Relaxed structures from a DFT study of the reaction C6H13S* + H2O → HexSH + OH* at a full inhibitor layer of hexanethiol (bound by HexSH → C6H13S* + ½ H2; 6.1 per nm²) on bare Cu(111)

They can include metastable forms and reference structures, such as a clean host or a free molecule. Learned potentials proposed many of the starting structures, and made any amorphous part.

A slab (C54Cu108H119OS9), relaxed in r2SCAN+rVV10 with the first 54 atoms held:
291
Lattice="13.0813 0 0 -6.5407 11.3288 0 0 0 32.5" pbc="T T F"
Cu 2.907 0 6
Cu 7.267 0 6
Cu 11.628 0 6
Cu 0.727 1.259 6
Cu 5.087 1.259 6
Cu 9.448 1.259 6
Cu -1.454 2.518 6
Cu 2.907 2.518 6
Cu 7.267 2.518 6
Cu 0.727 3.776 6
Cu 5.087 3.776 6
Cu 9.448 3.776 6
Cu -1.454 5.035 6
Cu 2.907 5.035 6
Cu 7.267 5.035 6
Cu -3.634 6.294 6
Cu 0.727 6.294 6
Cu 5.087 6.294 6
Cu -1.454 7.553 6
Cu 2.907 7.553 6
Cu 7.267 7.553 6
Cu -3.634 8.811 6
Cu 0.727 8.811 6
Cu 5.087 8.811 6
Cu -5.814 10.07 6
Cu -1.453 10.07 6
Cu 2.907 10.07 6
Cu 1.454 0 8.056
Cu 5.814 0 8.056
Cu 10.174 0 8.056
Cu -0.727 1.259 8.056
Cu 3.634 1.259 8.056
Cu 7.994 1.259 8.056
Cu 1.454 2.518 8.056
Cu 5.814 2.518 8.056
Cu 10.174 2.518 8.056
Cu -0.727 3.776 8.056
Cu 3.634 3.776 8.056
Cu 7.994 3.776 8.056
Cu -2.907 5.035 8.056
Cu 1.454 5.035 8.056
Cu 5.814 5.035 8.056
Cu -0.727 6.294 8.056
Cu 3.634 6.294 8.056
Cu 7.994 6.294 8.056
Cu -2.907 7.553 8.056
Cu 1.454 7.553 8.056
Cu 5.814 7.553 8.056
Cu -5.087 8.811 8.056
Cu -0.727 8.811 8.056
Cu 3.634 8.811 8.056
Cu -2.907 10.07 8.056
Cu 1.454 10.07 8.056
Cu 5.814 10.07 8.056
Cu 2.166 1.25 10.092
Cu 6.527 1.236 10.126
Cu 10.9 1.243 10.076
Cu 0.004 2.515 10.098
Cu 4.364 2.512 10.092
Cu 8.718 2.509 10.084
Cu 10.888 3.749 10.144
Cu 2.175 3.769 10.128
Cu 6.53 3.772 10.117
Cu -0.022 5.017 10.087
Cu 4.34 5.03 10.094
Cu 8.703 5.012 10.109
Cu -2.186 6.284 10.089
Cu 2.179 6.291 10.087
Cu 6.543 6.294 10.097
Cu -0.014 7.527 10.115
Cu 4.358 7.539 10.135
Cu 8.723 7.536 10.123
Cu -2.176 8.812 10.116
Cu 2.172 8.796 10.078
Cu 6.527 8.802 10.101
Cu -4.361 10.073 10.083
Cu 0.009 10.078 10.104
Cu 4.359 10.066 10.095
Cu -2.184 11.319 10.129
Cu 2.157 11.304 10.148
Cu 6.546 11.311 10.137
Cu 9.51 1.216 12.083
Cu 2.878 2.546 12.124
Cu 7.202 2.544 12.112
Cu 5.014 3.775 12.137
Cu -1.44 5.029 12.133
Cu 0.699 6.288 12.126
Cu 5.078 6.307 12.15
Cu 9.434 6.28 12.135
Cu 2.85 7.532 12.146
Cu 7.238 7.542 12.146
Cu 0.716 8.763 12.085
Cu -3.579 8.854 12.109
Cu 2.885 10.039 12.144
Cu -3.662 11.316 12.147
Cu 5.058 11.282 12.143
Cu 0.773 1.282 12.153
Cu 5.086 1.301 12.163
Cu 11.63 2.492 12.151
Cu 9.363 3.679 12.188
Cu 0.674 3.766 12.152
Cu 2.924 5.076 12.152
Cu 7.285 5.071 12.157
Cu -1.478 7.526 12.154
Cu 5.126 8.828 12.155
Cu -5.8 10.063 12.153
Cu -1.429 10.094 12.163
Cu 7.253 0.02 12.311
S -0.66 1.185 13.919
S 3.57 1.345 13.931
S 8.186 1.644 13.898
S 10.107 4.942 13.886
S 5.804 5.001 13.925
S 1.452 5.068 13.924
S -4.972 8.738 13.934
S 3.701 8.797 13.925
S -0.048 9.964 14.039
O -1.803 7.631 14.386
H -2.642 8.129 14.357
H -1.106 8.331 14.392
H 1.287 7.16 15.125
H 3.435 3.384 15.201
H -0.22 6.222 15.214
H 3.925 10.805 15.233
H 10.859 2.355 15.319
H 1.919 2.476 15.263
H -0.663 3.194 15.251
H 8.26 5.41 15.345
C 0.867 6.165 15.301
H 4.231 6.22 15.284
H 5.835 6.969 15.305
H 6.52 9.886 15.323
H 2.274 10.154 15.296
H -2.058 10.48 15.289
H -5.021 10.758 15.252
C -1.139 2.217 15.378
C 3.005 2.392 15.356
H 6.461 2.408 15.372
C 9.324 5.649 15.404
C 5.3 6.018 15.389
H -3.662 6.729 15.351
C -5.476 9.772 15.384
C 3.334 9.895 15.369
C 7.552 2.398 15.457
H 7.892 3.432 15.451
C -0.993 10.541 15.523
H 5.793 0.267 15.649
H -2.002 5.158 16.532
H 0.377 1.372 16.642
C 1.299 5.578 16.63
H -0.973 8.689 16.619
H 11.937 0.515 16.683
H 7.693 0.619 16.661
H 3.052 0.753 16.742
C -0.709 1.52 16.656
H 9.127 1.618 16.693
H 4.516 1.711 16.717
C 8.031 1.66 16.691
C 3.424 1.783 16.68
H 5.108 4.32 16.69
H 0.926 4.55 16.702
H 6.696 5.049 16.699
C 9.991 5.107 16.653
C 5.628 5.285 16.676
H 2.393 5.502 16.658
H 7.639 8.073 16.693
H 3.142 8.199 16.666
H 4.733 8.928 16.683
H -3.945 8.983 16.667
C -5.038 9.092 16.668
C 3.662 9.165 16.659
C -0.636 9.724 16.749
H 9.747 4.046 16.775
H 0.454 9.677 16.855
H 3.312 3.601 17.842
C 0.81 6.375 17.835
H -0.283 6.471 17.795
H -3.125 6.916 17.814
H 1.203 7.399 17.791
C -1.109 2.279 17.917
H 6.44 2.394 17.947
H 10.886 2.43 17.923
C 2.936 2.572 17.892
H 1.842 2.654 17.867
H -0.672 3.286 17.898
C 9.585 5.887 17.9
H 8.49 5.969 17.948
C 5.269 6.083 17.924
H 4.192 6.295 17.932
H 5.764 7.061 17.889
C -5.476 9.841 17.921
C 3.281 9.948 17.911
H 6.516 9.977 17.904
H 2.204 10.152 17.902
H -2.336 10.363 17.915
H -5.05 10.852 17.918
H 3.767 10.932 17.901
C 7.536 2.333 17.968
H 7.887 3.372 17.989
C -1.245 10.314 18.016
H 5.632 0.023 18.127
H -1.893 5.16 19.143
C 1.22 5.722 19.15
H 7.603 0.596 19.24
H 11.947 0.559 19.211
H 0.389 1.415 19.205
H 9.075 1.541 19.249
C -0.698 1.566 19.199
C 7.98 1.627 19.241
H 4.463 1.846 19.225
C 3.369 1.936 19.207
H 5.195 4.372 19.232
H 0.817 4.701 19.184
H 6.741 5.188 19.215
C -2.985 5.262 19.191
C 5.658 5.367 19.212
H 2.311 5.606 19.171
H 7.573 8.113 19.203
H 3.181 8.216 19.184
H -1.291 8.515 19.199
H -3.987 8.975 19.212
H 4.725 9.038 19.226
C -5.075 9.122 19.203
C 3.641 9.213 19.196
H 2.991 0.906 19.254
H 9.708 4.239 19.277
H 0.206 9.412 19.32
C -0.885 9.533 19.27
H 10.879 2.464 20.442
C 2.91 2.697 20.443
H 1.819 2.803 20.419
H -0.681 3.319 20.441
H 3.305 3.719 20.406
C -3.369 6.054 20.434
H 8.624 6.192 20.448
C 0.771 6.483 20.389
H -0.318 6.609 20.359
H -2.946 7.063 20.361
H 5.723 7.134 20.43
H 1.187 7.497 20.361
H 6.498 10.022 20.439
H 2.124 10.098 20.431
C -1.117 2.312 20.459
C 7.516 2.336 20.506
H 6.423 2.426 20.487
H 7.894 3.365 20.499
C 5.271 6.135 20.468
H 4.188 6.303 20.465
C -5.499 9.858 20.466
C 3.21 9.951 20.457
C -1.376 10.196 20.55
H -2.465 10.31 20.503
H -5.051 10.858 20.466
H 3.642 10.958 20.451
H -0.975 11.216 20.598
C -0.72 1.603 21.747
C 3.333 2.03 21.744
C -2.919 5.399 21.732
C 1.171 5.801 21.69
C -5.124 9.127 21.748
C 3.596 9.233 21.742
H 7.553 0.621 21.838
H 11.905 0.612 21.808
H 2.923 1.018 21.82
H 0.363 1.467 21.805
C 7.952 1.638 21.787
H 9.042 1.563 21.843
H 4.421 1.942 21.807
H 5.224 4.443 21.826
H 9.72 4.406 21.846
H 0.742 4.797 21.758
H -1.833 5.277 21.757
H 6.764 5.298 21.803
C 5.68 5.434 21.755
H 2.257 5.693 21.761
H 7.488 8.14 21.791
H 3.143 8.239 21.788
H -1.408 8.423 21.804
H -4.043 8.975 21.813
H 4.679 9.101 21.812
C -0.99 9.434 21.81
H 0.097 9.334 21.891
H -1.033 2.169 22.627
H 2.993 2.594 22.615
H -3.208 5.995 22.602
H 5.377 6.006 22.636
H 0.834 6.368 22.56
H -5.437 9.684 22.633
H 3.27 9.789 22.624
H 7.609 2.177 22.673
H -1.347 9.939 22.71

A slab (C54Cu108H119OS9), relaxed in r2SCAN+rVV10 with the first 54 atoms held:
291
Lattice="13.0813 0 0 -6.5407 11.3288 0 0 0 32.5" pbc="T T F"
Cu 2.907 0 6
Cu 7.267 0 6
Cu 11.628 0 6
Cu 0.727 1.259 6
Cu 5.087 1.259 6
Cu 9.448 1.259 6
Cu -1.454 2.518 6
Cu 2.907 2.518 6
Cu 7.267 2.518 6
Cu 0.727 3.776 6
Cu 5.087 3.776 6
Cu 9.448 3.776 6
Cu -1.454 5.035 6
Cu 2.907 5.035 6
Cu 7.267 5.035 6
Cu -3.634 6.294 6
Cu 0.727 6.294 6
Cu 5.087 6.294 6
Cu -1.454 7.553 6
Cu 2.907 7.553 6
Cu 7.267 7.553 6
Cu -3.634 8.811 6
Cu 0.727 8.811 6
Cu 5.087 8.811 6
Cu -5.814 10.07 6
Cu -1.453 10.07 6
Cu 2.907 10.07 6
Cu 1.454 0 8.056
Cu 5.814 0 8.056
Cu 10.174 0 8.056
Cu -0.727 1.259 8.056
Cu 3.634 1.259 8.056
Cu 7.994 1.259 8.056
Cu 1.454 2.518 8.056
Cu 5.814 2.518 8.056
Cu 10.174 2.518 8.056
Cu -0.727 3.776 8.056
Cu 3.634 3.776 8.056
Cu 7.994 3.776 8.056
Cu -2.907 5.035 8.056
Cu 1.454 5.035 8.056
Cu 5.814 5.035 8.056
Cu -0.727 6.294 8.056
Cu 3.634 6.294 8.056
Cu 7.994 6.294 8.056
Cu -2.907 7.553 8.056
Cu 1.454 7.553 8.056
Cu 5.814 7.553 8.056
Cu -5.087 8.811 8.056
Cu -0.727 8.811 8.056
Cu 3.634 8.811 8.056
Cu -2.907 10.07 8.056
Cu 1.454 10.07 8.056
Cu 5.814 10.07 8.056
Cu 2.166 1.247 10.098
Cu 6.528 1.238 10.124
Cu 10.901 1.239 10.07
Cu 0.003 2.511 10.093
Cu 4.361 2.512 10.094
Cu 8.717 2.512 10.083
Cu 10.884 3.745 10.134
Cu 2.174 3.764 10.136
Cu 6.526 3.775 10.112
Cu -0.02 5.016 10.084
Cu 4.337 5.03 10.097
Cu 8.702 5.016 10.11
Cu -2.19 6.289 10.083
Cu 2.177 6.286 10.094
Cu 6.541 6.297 10.097
Cu -0.009 7.525 10.112
Cu 4.357 7.537 10.136
Cu 8.723 7.539 10.136
Cu -2.182 8.82 10.118
Cu 2.166 8.794 10.085
Cu 6.526 8.801 10.098
Cu -4.359 10.068 10.09
Cu 0.012 10.078 10.108
Cu 4.359 10.063 10.096
Cu -2.183 11.32 10.131
Cu 2.158 11.302 10.145
Cu 6.544 11.311 10.132
Cu 9.512 1.219 12.07
Cu 2.88 2.534 12.142
Cu 11.621 2.496 12.142
Cu 7.208 2.561 12.103
Cu 0.662 3.756 12.147
Cu 5.013 3.774 12.139
Cu -1.464 5.021 12.104
Cu 7.28 5.075 12.149
Cu 0.694 6.268 12.141
Cu 9.435 6.274 12.147
Cu -1.481 7.548 12.118
Cu 2.846 7.525 12.145
Cu 0.712 8.754 12.1
Cu 2.887 10.038 12.145
Cu -5.812 10.073 12.139
Cu 5.055 11.288 12.142
Cu 0.765 1.28 12.152
Cu 5.095 1.305 12.158
Cu 9.375 3.698 12.194
Cu 2.923 5.066 12.159
Cu 5.074 6.304 12.155
Cu 7.234 7.54 12.152
Cu -3.568 8.849 12.151
Cu 5.125 8.828 12.156
Cu -1.414 10.101 12.167
Cu -3.664 11.308 12.151
Cu 7.264 0.044 12.318
S -0.68 1.216 13.924
S 3.601 1.29 13.931
S 8.199 1.681 13.889
S 1.466 5.015 13.938
S 5.813 4.999 13.929
S -5.037 8.803 13.907
S 3.699 8.79 13.923
S 10.069 4.954 13.968
S 0.021 9.918 14.01
O -1.628 7.534 14.281
H -1.636 6.559 14.353
H -0.72 7.858 14.414
H -0.685 3.24 15.233
H -2.107 10.011 15.177
H -5.117 10.805 15.238
H 1.932 2.338 15.306
H 6.4 2.339 15.328
H 10.825 2.422 15.284
H 3.421 3.292 15.255
H 8.18 5.584 15.332
H 4.262 6.262 15.277
H -3.668 6.849 15.313
H 1.331 7.047 15.25
H 5.89 6.951 15.327
H 6.432 9.92 15.297
H 2.295 10.175 15.29
H 3.965 10.776 15.254
C -1.176 2.271 15.364
C 3.02 2.283 15.386
C 7.487 2.359 15.448
C 9.251 5.776 15.419
H -0.114 6.02 15.444
C 0.977 6.022 15.412
C 5.32 6.02 15.396
C -5.564 9.815 15.364
C 3.345 9.883 15.373
H 7.8 3.403 15.484
C -1.081 10.251 15.461
H 5.527 -0.001 15.618
H 7.582 0.564 16.63
H -2.131 5.254 16.621
H -0.912 8.426 16.592
H 3.139 0.6 16.714
H 11.849 0.594 16.697
H 0.304 1.425 16.668
H 9.045 1.526 16.673
C -0.779 1.591 16.66
C 3.476 1.643 16.684
H 4.571 1.608 16.703
C 7.95 1.595 16.674
H 5.028 4.33 16.69
H 1.199 4.369 16.747
H 6.655 4.964 16.707
C 9.856 5.233 16.7
C 5.603 5.264 16.682
C 1.504 5.42 16.697
H 2.6 5.421 16.693
H 7.547 8.125 16.686
H 3.084 8.183 16.652
H 4.697 8.858 16.694
H -4.038 9.036 16.654
C -5.13 9.144 16.653
C 3.635 9.131 16.66
C -0.632 9.48 16.691
H 9.589 4.176 16.812
H 0.462 9.505 16.766
C -1.189 2.378 17.901
H 1.888 2.429 17.92
C 2.984 2.375 17.93
H 6.384 2.358 17.948
H 10.809 2.548 17.887
H -0.731 3.377 17.876
H 3.333 3.414 17.912
C 9.435 6.014 17.94
C 5.29 6.074 17.936
H -0.118 6.2 17.878
C 0.979 6.159 17.924
H 4.231 6.359 17.943
H -3.278 7.045 17.86
H 5.849 7.018 17.909
H 1.315 7.204 17.902
C -5.577 9.909 17.896
C 3.264 9.915 17.914
H 6.414 10.039 17.872
H -2.328 10.075 17.889
H 2.192 10.146 17.899
H -5.157 10.922 17.877
H 3.774 10.886 17.912
C 7.478 2.27 17.959
H 7.855 3.3 17.982
H 8.341 6.089 17.981
C -1.234 10.058 17.968
H -0.926 11.107 18.063
H 7.514 0.531 19.231
H 3.089 0.669 19.241
H 11.821 0.673 19.21
H 9.01 1.439 19.224
H 0.274 1.504 19.219
H 4.54 1.642 19.226
C 7.917 1.551 19.227
C -0.809 1.673 19.197
C 3.444 1.707 19.221
H 5.097 4.363 19.233
H 6.695 5.07 19.223
H -2.04 5.287 19.176
C 5.627 5.325 19.22
C 9.949 5.383 19.227
C 1.401 5.507 19.234
H 3.114 8.182 19.184
H 7.48 8.204 19.209
H -1.209 8.271 19.173
H 4.679 8.961 19.228
H -4.09 9.081 19.214
C -5.179 9.217 19.193
C 3.601 9.166 19.198
C -0.827 9.299 19.223
H 9.567 4.357 19.303
H 1.042 4.47 19.252
H 2.496 5.441 19.273
H 0.267 9.208 19.253
C -1.232 2.432 20.448
H 10.765 2.593 20.42
H -0.786 3.434 20.429
H -0.2 6.322 20.409
H -3.103 7.172 20.415
H 1.263 7.273 20.449
C -5.62 9.97 20.441
H 2.107 10.085 20.437
H 6.375 10.115 20.407
H 3.644 10.912 20.45
H -5.19 10.978 20.423
C 7.485 2.275 20.496
C 2.979 2.428 20.479
H 6.395 2.397 20.486
H 1.886 2.514 20.462
H 7.894 3.292 20.485
H 3.353 3.458 20.464
C 5.292 6.108 20.481
C -3.517 6.159 20.479
C 0.892 6.242 20.466
H 4.222 6.347 20.484
H 8.475 6.286 20.502
H 5.807 7.075 20.451
C 3.19 9.914 20.459
C -1.312 9.968 20.503
H -2.404 10.066 20.466
H -0.928 10.995 20.534
C -0.853 1.726 21.743
C 3.567 9.191 21.745
C -5.236 9.273 21.739
H 7.486 0.563 21.833
H 3.022 0.723 21.824
H 11.768 0.735 21.801
H 9 1.465 21.824
H 0.229 1.585 21.817
C 7.912 1.568 21.776
C 3.418 1.741 21.765
H 4.508 1.67 21.822
H 5.142 4.409 21.826
H 0.893 4.555 21.834
H 6.731 5.172 21.811
H -1.965 5.377 21.782
C 5.657 5.373 21.764
C -3.053 5.493 21.767
C 1.29 5.573 21.774
H -1.307 8.212 21.78
H 3.094 8.206 21.798
H 7.394 8.278 21.801
H 4.648 9.038 21.809
H -4.153 9.143 21.813
H 0.184 9.148 21.845
C -0.904 9.228 21.769
H 9.594 4.494 21.873
H 2.378 5.502 21.866
H -1.176 2.295 22.618
H 3.073 2.286 22.647
H 5.386 5.953 22.649
H -3.339 6.076 22.645
H 0.918 6.128 22.638
H -5.564 9.843 22.611
H 3.257 9.757 22.627
H 7.589 2.118 22.662
H -1.264 9.74 22.664

A slab (C54Cu108H117S9), relaxed in r2SCAN+rVV10 with the first 54 atoms held:
288
Lattice="13.0813 0 0 -6.5407 11.3288 0 0 0 32.5" pbc="T T F"
Cu 2.907 0 6
Cu 7.267 0 6
Cu 11.628 0 6
Cu 0.727 1.259 6
Cu 5.087 1.259 6
Cu 9.448 1.259 6
Cu -1.454 2.518 6
Cu 2.907 2.518 6
Cu 7.267 2.518 6
Cu 0.727 3.776 6
Cu 5.087 3.776 6
Cu 9.448 3.776 6
Cu -1.454 5.035 6
Cu 2.907 5.035 6
Cu 7.267 5.035 6
Cu -3.634 6.294 6
Cu 0.727 6.294 6
Cu 5.087 6.294 6
Cu -1.454 7.553 6
Cu 2.907 7.553 6
Cu 7.267 7.553 6
Cu -3.634 8.811 6
Cu 0.727 8.811 6
Cu 5.087 8.811 6
Cu -5.814 10.07 6
Cu -1.453 10.07 6
Cu 2.907 10.07 6
Cu 1.454 0 8.056
Cu 5.814 0 8.056
Cu 10.174 0 8.056
Cu -0.727 1.259 8.056
Cu 3.634 1.259 8.056
Cu 7.994 1.259 8.056
Cu 1.454 2.518 8.056
Cu 5.814 2.518 8.056
Cu 10.174 2.518 8.056
Cu -0.727 3.776 8.056
Cu 3.634 3.776 8.056
Cu 7.994 3.776 8.056
Cu -2.907 5.035 8.056
Cu 1.454 5.035 8.056
Cu 5.814 5.035 8.056
Cu -0.727 6.294 8.056
Cu 3.634 6.294 8.056
Cu 7.994 6.294 8.056
Cu -2.907 7.553 8.056
Cu 1.454 7.553 8.056
Cu 5.814 7.553 8.056
Cu -5.087 8.811 8.056
Cu -0.727 8.811 8.056
Cu 3.634 8.811 8.056
Cu -2.907 10.07 8.056
Cu 1.454 10.07 8.056
Cu 5.814 10.07 8.056
Cu 2.164 1.248 10.094
Cu 6.524 1.247 10.096
Cu 10.886 1.248 10.094
Cu 0.001 2.513 10.094
Cu 4.361 2.513 10.092
Cu 8.721 2.512 10.091
Cu 2.179 3.76 10.132
Cu 6.54 3.759 10.133
Cu 10.901 3.759 10.133
Cu -0.016 5.024 10.095
Cu 4.345 5.024 10.095
Cu 8.706 5.024 10.094
Cu -2.179 6.29 10.095
Cu 2.181 6.289 10.092
Cu 6.542 6.289 10.094
Cu -0.001 7.536 10.133
Cu 4.36 7.535 10.134
Cu 8.721 7.535 10.134
Cu -2.195 8.8 10.094
Cu 2.165 8.8 10.095
Cu 6.526 8.8 10.095
Cu -4.359 10.065 10.093
Cu 0.002 10.067 10.093
Cu 4.361 10.065 10.093
Cu -2.182 11.313 10.132
Cu 2.179 11.311 10.134
Cu 6.54 11.311 10.133
Cu 0.76 1.287 12.147
Cu 5.115 1.286 12.149
Cu 9.482 1.285 12.144
Cu 2.897 2.522 12.143
Cu 7.258 2.518 12.147
Cu 11.622 2.52 12.148
Cu 0.677 3.758 12.145
Cu 5.035 3.755 12.143
Cu 9.396 3.753 12.14
Cu -1.421 5.063 12.148
Cu 2.936 5.062 12.147
Cu 7.301 5.062 12.146
Cu 0.717 6.298 12.144
Cu 5.079 6.294 12.149
Cu 9.443 6.295 12.15
Cu -1.501 7.535 12.149
Cu 2.855 7.531 12.143
Cu 7.218 7.53 12.145
Cu -3.6 8.839 12.146
Cu 0.757 8.84 12.147
Cu 5.12 8.837 12.147
Cu -1.463 10.076 12.142
Cu 2.899 10.071 12.148
Cu 7.261 10.072 12.148
Cu -3.684 11.31 12.144
Cu 0.675 11.308 12.147
Cu 5.037 11.306 12.142
S 3.645 1.216 13.919
S 8.024 1.2 13.913
S 12.382 1.197 13.913
S 1.467 4.992 13.919
S 5.841 4.969 13.913
S 10.202 4.967 13.914
S 3.659 8.747 13.912
S -0.712 8.776 13.918
S 8.023 8.751 13.913
H 1.978 2.337 15.247
H 3.51 3.224 15.24
H -0.205 6.109 15.245
H 1.324 7.002 15.236
H -2.38 9.892 15.249
H -0.85 10.783 15.241
H 6.364 2.285 15.278
H 10.739 2.314 15.274
H -0.797 3.179 15.274
H 7.89 3.182 15.272
C 0.879 6.01 15.349
H 4.186 6.066 15.276
H 8.559 6.09 15.27
H -2.975 6.952 15.272
H 5.718 6.955 15.267
H 2.004 9.843 15.275
H 6.375 9.862 15.272
H -5.164 10.731 15.275
H 3.536 10.732 15.268
C -1.26 2.192 15.368
C 3.061 2.234 15.351
C 7.449 2.187 15.369
C -3.44 5.967 15.367
C 5.271 5.962 15.367
C -5.624 9.744 15.368
C 3.089 9.739 15.367
C -1.297 9.791 15.353
H 7.447 0.477 16.665
H 11.772 0.486 16.668
H 3.032 0.552 16.683
H 0.22 1.335 16.664
H 4.543 1.435 16.68
H 8.952 1.37 16.664
C 7.862 1.492 16.653
C 12.216 1.488 16.653
C 3.454 1.564 16.654
H 0.859 4.33 16.682
H 5.263 4.255 16.666
H 9.586 4.261 16.666
H -1.964 5.106 16.664
H 6.771 5.142 16.663
H 2.366 5.219 16.678
C 1.276 5.343 16.652
C 5.682 5.268 16.652
C 10.032 5.263 16.652
H 3.075 8.031 16.665
H 7.411 8.036 16.666
H -1.32 8.108 16.682
H -4.142 8.889 16.664
H 4.587 8.913 16.662
H 0.189 8.996 16.68
C 3.498 9.043 16.651
C 7.853 9.039 16.652
C -0.901 9.121 16.654
C 7.419 2.242 17.904
C -1.287 2.252 17.904
C 3.003 2.342 17.886
H 6.329 2.365 17.893
H 10.709 2.41 17.891
H 1.914 2.471 17.862
H -0.841 3.255 17.89
H 7.832 3.259 17.889
H 3.424 3.355 17.857
C -3.47 6.027 17.902
C 5.241 6.021 17.903
C 0.822 6.119 17.885
H 4.151 6.148 17.891
H -0.269 6.243 17.861
H 8.526 6.186 17.889
H -3.023 7.03 17.889
H 5.659 7.036 17.888
H 1.237 7.134 17.856
C -5.653 9.802 17.903
C 3.06 9.797 17.903
C -1.354 9.897 17.887
H 1.97 9.926 17.892
H -2.444 10.023 17.862
H 6.342 9.956 17.891
H -5.21 10.806 17.89
H 3.479 10.811 17.888
H -0.936 10.911 17.859
H 7.427 0.524 19.202
H 11.744 0.535 19.202
H 2.989 0.645 19.209
H 0.194 1.378 19.199
H 8.929 1.419 19.199
H 4.495 1.531 19.207
C 7.838 1.542 19.19
C 12.19 1.539 19.19
C 3.405 1.66 19.187
H 5.24 4.302 19.2
H 9.56 4.31 19.2
H 0.815 4.422 19.208
H -1.989 5.153 19.198
H 6.746 5.191 19.199
H 2.319 5.314 19.204
C 5.656 5.319 19.189
C 10.006 5.314 19.189
C 1.228 5.439 19.186
H 3.058 8.078 19.199
H 7.383 8.085 19.202
H -1.366 8.199 19.209
H -4.169 8.932 19.198
H 4.565 8.965 19.198
H 0.14 9.088 19.208
C 3.475 9.094 19.189
C 7.826 9.09 19.19
C -0.951 9.215 19.188
C -1.303 2.291 20.448
C 7.401 2.28 20.449
C 2.962 2.415 20.433
H 6.312 2.405 20.431
H 1.874 2.543 20.409
H 10.693 2.451 20.433
H -0.859 3.293 20.429
H 7.813 3.296 20.431
H 3.378 3.429 20.407
C -3.488 6.065 20.447
C 5.221 6.058 20.447
C 0.784 6.194 20.432
H 4.133 6.189 20.428
H 8.509 6.223 20.432
H -0.305 6.319 20.407
H -3.046 7.069 20.427
H 5.639 7.072 20.431
H 1.198 7.209 20.405
C -5.669 9.841 20.448
C 3.041 9.833 20.447
C -1.395 9.969 20.434
H 1.953 9.964 20.43
H 6.328 9.998 20.433
H -2.484 10.097 20.408
H -5.227 10.845 20.428
H 3.458 10.848 20.43
H -0.979 10.983 20.409
C -0.907 1.581 21.735
C 7.816 1.58 21.735
C 3.368 1.727 21.73
C -3.089 5.356 21.734
C 5.63 5.355 21.734
C 1.192 5.507 21.729
C -5.27 9.133 21.735
C 3.453 9.132 21.734
C -0.99 9.281 21.73
H 7.385 0.577 21.795
H 11.717 0.589 21.796
H 2.937 0.724 21.796
H 0.176 1.443 21.792
H 8.903 1.472 21.793
H 4.455 1.618 21.796
H 5.194 4.354 21.792
H 9.537 4.363 21.795
H 0.762 4.504 21.796
H -2.005 5.221 21.79
H 6.716 5.24 21.794
H 2.278 5.4 21.794
H 3.017 8.13 21.794
H 7.356 8.14 21.797
H -1.421 8.278 21.796
H -4.186 8.997 21.792
H 4.539 9.018 21.792
H 0.097 9.172 21.797
H -1.218 2.146 22.616
H 7.489 2.137 22.617
H 3.036 2.291 22.604
H -3.402 5.921 22.615
H 5.305 5.912 22.615
H 0.86 6.072 22.602
H -5.582 9.698 22.616
H 3.128 9.69 22.615
H -1.323 9.845 22.604
